Relaxed structures: Fm-3m Ir(100) on P21/c SrNb2O6(010)

12 cells of Ir(100) on 1 of SrNb2O6(010), with [010] along [100]; the film is strained by +0.3% and −4.3% in the plane and +1.7% along its normal. The learned potential PET-MAD placed the film on the substrate, for up to three pairs of terminations. DFT then relaxed up to 6 Å on each side of the interface, with the rest of the substrate held and the rest of the film rigid, and the same atoms of each slab alone.

The interface (Ir84Nb28O84Sr14), relaxed in r2SCAN+rVV10:
210
Lattice="7.6884 0 0 0.068 11.0025 0 0 0 46.08" pbc="T T F"
O 0.099 0.201 6.903
O 3.734 0.201 6.908
O 5.832 9.204 7.249
O 3.609 3.3 7.338
O 0.255 3.302 7.35
O 1.987 9.255 7.792
Nb 4.014 9.541 7.9
Nb 7.737 9.536 7.905
Nb 0.029 1.71 8.12
Nb 3.827 1.713 8.118
Sr 5.801 6.055 8.127
O 5.772 1.583 8.229
Sr 1.95 4.874 8.368
O 1.931 1.407 8.71
O 4.091 7.686 8.698
O 7.527 7.682 8.693
O 4.181 10.475 9.428
O 7.539 10.477 9.426
O 4.127 5.146 9.586
O 7.457 5.14 9.595
O 4.099 2.285 10.116
O 7.466 2.269 10.125
O 1.95 6.826 10.085
Nb 3.752 7.103 10.618
Nb 7.729 7.112 10.639
O 1.949 3.935 10.706
Sr 2.001 10.733 10.682
O 5.804 7.087 10.803
Sr 5.778 0.515 11.006
Nb 0.078 3.896 11.012
Nb 4.008 3.913 11.04
O 5.802 4.04 11.631
O 0.438 8.676 11.603
O 3.497 8.668 11.62
O 0.259 5.815 12.052
O 3.66 5.803 12.052
O 0.265 0.287 12.42
O 3.586 0.286 12.414
O 5.842 9.581 12.846
O 0.396 3.179 12.887
O 3.467 3.17 12.858
Sr 5.804 5.926 13.444
Nb 4.077 9.429 13.449
O 5.764 1.617 13.457
Nb 0.148 9.415 13.489
Nb 3.679 1.573 13.835
Nb 7.609 1.587 13.795
Sr 1.952 5.076 13.84
O 1.992 9.386 13.827
O 1.915 1.422 14.437
O 4.289 7.832 14.426
O 7.36 7.824 14.397
O 4.171 10.717 14.869
O 7.491 10.716 14.864
O 4.137 5.216 15.208
O 7.457 5.214 15.213
O 1.949 6.923 15.64
O 4.255 2.331 15.651
O 7.326 2.322 15.68
O 1.958 3.885 16.25
Nb 3.713 7.074 16.242
Sr 1.986 10.578 16.237
Nb 7.643 7.088 16.282
Sr 5.77 0.425 16.633
Nb 0.114 3.914 16.588
Nb 4.043 3.928 16.628
O 5.798 7.118 16.62
O 5.808 4.079 17.23
O 0.43 8.68 17.19
O 3.501 8.671 17.219
O 0.299 5.788 17.657
O 3.62 5.787 17.663
O 0.265 0.287 18.006
O 3.586 0.286 18.001
O 3.467 3.17 18.444
O 5.842 9.581 18.433
O 0.396 3.179 18.473
O 5.764 1.617 19.043
Sr 5.804 5.926 19.03
Nb 4.077 9.429 19.035
Nb 0.148 9.415 19.075
Nb 3.679 1.573 19.421
Nb 7.609 1.587 19.381
Sr 1.952 5.076 19.426
O 1.992 9.386 19.413
O 1.915 1.422 20.024
O 4.289 7.832 20.012
O 7.36 7.824 19.983
O 4.171 10.717 20.456
O 7.491 10.716 20.45
O 4.106 5.22 20.799
O 7.454 5.251 20.802
O 1.935 6.911 21.22
O 4.24 2.299 21.257
O 7.309 2.313 21.256
Nb 3.7 7.022 21.789
O 1.942 3.89 21.884
Nb 7.625 7.073 21.859
Sr 1.993 10.66 21.854
Nb 0.065 3.894 22.176
Nb 4.01 3.881 22.247
O 5.79 7.152 22.21
Sr 5.782 0.395 22.253
O 5.789 4.138 22.741
O 0.503 8.676 22.821
O 3.405 8.662 22.773
O 0.269 5.805 23.245
O 3.628 5.786 23.254
O 0.322 0.374 23.589
O 3.553 0.231 23.794
O 5.825 9.413 23.943
O 0.257 3.258 24.029
O 3.563 3.18 24.069
O 5.741 1.703 24.413
Nb 4.063 9.308 24.52
Sr 5.782 5.906 24.606
Nb 0.164 9.283 24.663
Sr 1.943 4.912 24.828
Nb 7.637 1.596 25.021
Nb 3.959 1.598 25.159
O 1.944 9.447 25.324
O 7.412 7.649 25.439
O 1.893 1.684 25.477
O 4.018 7.704 25.484
O 7.189 10.771 25.73
O 4.532 10.51 26.046
Ir 1.636 2.161 27.476
Ir 3.629 7.528 27.53
Ir 7.422 7.561 27.527
Ir 1.74 9.431 27.518
Ir 3.514 0.34 27.628
Ir 7.389 0.291 27.623
Ir 5.482 2.152 27.577
Ir 3.596 3.957 27.627
Ir 7.411 3.962 27.606
Ir 5.521 5.725 27.686
Ir 1.665 5.755 27.683
Ir 5.547 9.434 27.664
Ir 1.65 0.253 29.461
Ir 5.5 0.3 29.514
Ir 3.573 2.107 29.501
Ir 7.45 2.105 29.471
Ir 1.664 3.91 29.479
Ir 5.518 3.929 29.531
Ir 3.591 5.782 29.507
Ir 7.453 5.784 29.503
Ir 1.699 7.631 29.454
Ir 5.537 7.607 29.483
Ir 3.616 9.41 29.497
Ir 7.461 9.42 29.476
Ir 3.568 0.262 31.443
Ir 7.404 0.266 31.45
Ir 5.546 9.44 31.449
Ir 1.698 9.451 31.441
Ir 1.656 2.094 31.459
Ir 5.495 2.103 31.456
Ir 3.584 3.942 31.474
Ir 7.433 3.94 31.475
Ir 1.677 5.773 31.468
Ir 5.519 5.771 31.476
Ir 3.607 7.602 31.463
Ir 7.454 7.605 31.458
Ir 1.641 0.271 33.405
Ir 5.485 0.271 33.405
Ir 3.575 2.105 33.405
Ir 7.419 2.105 33.405
Ir 1.664 3.939 33.405
Ir 5.508 3.939 33.405
Ir 3.597 5.773 33.405
Ir 7.441 5.773 33.405
Ir 1.686 7.606 33.405
Ir 5.531 7.606 33.405
Ir 3.62 9.44 33.405
Ir 7.464 9.44 33.405
Ir 3.564 0.271 35.364
Ir 7.409 0.271 35.364
Ir 1.654 2.104 35.364
Ir 5.498 2.104 35.364
Ir 3.587 3.938 35.364
Ir 7.431 3.938 35.364
Ir 1.676 5.772 35.364
Ir 5.521 5.772 35.364
Ir 3.61 7.606 35.364
Ir 7.454 7.606 35.364
Ir 1.699 9.439 35.364
Ir 5.543 9.439 35.364
Ir 1.643 0.27 37.314
Ir 5.487 0.27 37.314
Ir 3.577 2.103 37.314
Ir 7.421 2.103 37.314
Ir 1.666 3.937 37.314
Ir 5.51 3.937 37.314
Ir 3.599 5.771 37.314
Ir 7.444 5.771 37.314
Ir 1.689 7.605 37.314
Ir 5.533 7.605 37.314
Ir 3.622 9.438 37.314
Ir 7.466 9.438 37.314
Ir 3.568 0.269 39.184
Ir 7.412 0.269 39.184
Ir 1.658 2.103 39.184
Ir 5.502 2.103 39.184
Ir 3.591 3.937 39.184
Ir 7.435 3.937 39.184
Ir 1.68 5.77 39.184
Ir 5.524 5.77 39.184
Ir 3.614 7.604 39.184
Ir 7.458 7.604 39.184
Ir 1.703 9.438 39.184
Ir 5.547 9.438 39.184

The strained slab of Fm-3m Ir(100) alone (Ir84), relaxed in r2SCAN+rVV10:
84
Lattice="7.6884 0 0 0.068 11.0025 0 0 0 25.6" pbc="T T F"
Ir 3.525 0.27 7.016
Ir 7.369 0.27 7.016
Ir 1.614 2.104 7.016
Ir 5.459 2.104 7.016
Ir 3.548 3.938 7.016
Ir 7.392 3.938 7.016
Ir 1.637 5.771 7.016
Ir 5.481 5.771 7.016
Ir 3.571 7.605 7.016
Ir 7.415 7.605 7.016
Ir 1.66 9.439 7.016
Ir 5.504 9.439 7.016
Ir 1.603 0.27 8.883
Ir 5.447 0.27 8.882
Ir 3.536 2.104 8.882
Ir 7.38 2.104 8.882
Ir 1.625 3.938 8.883
Ir 5.47 3.938 8.882
Ir 3.559 5.771 8.882
Ir 7.403 5.771 8.882
Ir 1.648 7.605 8.882
Ir 5.492 7.605 8.882
Ir 3.582 9.439 8.882
Ir 7.426 9.439 8.882
Ir 3.525 0.27 10.858
Ir 7.369 0.27 10.858
Ir 1.614 2.104 10.858
Ir 5.459 2.104 10.858
Ir 3.548 3.938 10.858
Ir 7.392 3.938 10.858
Ir 1.637 5.771 10.858
Ir 5.481 5.771 10.858
Ir 3.571 7.605 10.858
Ir 7.415 7.605 10.858
Ir 1.66 9.439 10.858
Ir 5.504 9.439 10.858
Ir 1.602 0.27 12.8
Ir 5.446 0.27 12.8
Ir 3.535 2.104 12.8
Ir 7.38 2.104 12.8
Ir 1.625 3.938 12.8
Ir 5.469 3.938 12.8
Ir 3.558 5.772 12.8
Ir 7.402 5.772 12.8
Ir 1.647 7.605 12.8
Ir 5.492 7.605 12.8
Ir 3.581 9.439 12.8
Ir 7.425 9.439 12.8
Ir 3.525 0.27 14.759
Ir 7.37 0.27 14.759
Ir 1.615 2.103 14.759
Ir 5.459 2.103 14.759
Ir 3.548 3.937 14.759
Ir 7.392 3.937 14.759
Ir 1.637 5.771 14.759
Ir 5.482 5.771 14.759
Ir 3.571 7.605 14.759
Ir 7.415 7.605 14.759
Ir 1.66 9.438 14.759
Ir 5.504 9.438 14.759
Ir 1.604 0.269 16.709
Ir 5.448 0.269 16.709
Ir 3.538 2.103 16.709
Ir 7.382 2.103 16.709
Ir 1.627 3.936 16.709
Ir 5.471 3.936 16.709
Ir 3.56 5.77 16.709
Ir 7.404 5.77 16.709
Ir 1.649 7.604 16.709
Ir 5.494 7.604 16.709
Ir 3.583 9.438 16.709
Ir 7.427 9.438 16.709
Ir 3.529 0.268 18.579
Ir 7.373 0.268 18.579
Ir 1.618 2.102 18.579
Ir 5.463 2.102 18.579
Ir 3.552 3.936 18.579
Ir 7.396 3.936 18.579
Ir 1.641 5.769 18.579
Ir 5.485 5.769 18.579
Ir 3.575 7.603 18.579
Ir 7.419 7.603 18.579
Ir 1.664 9.437 18.579
Ir 5.508 9.437 18.579
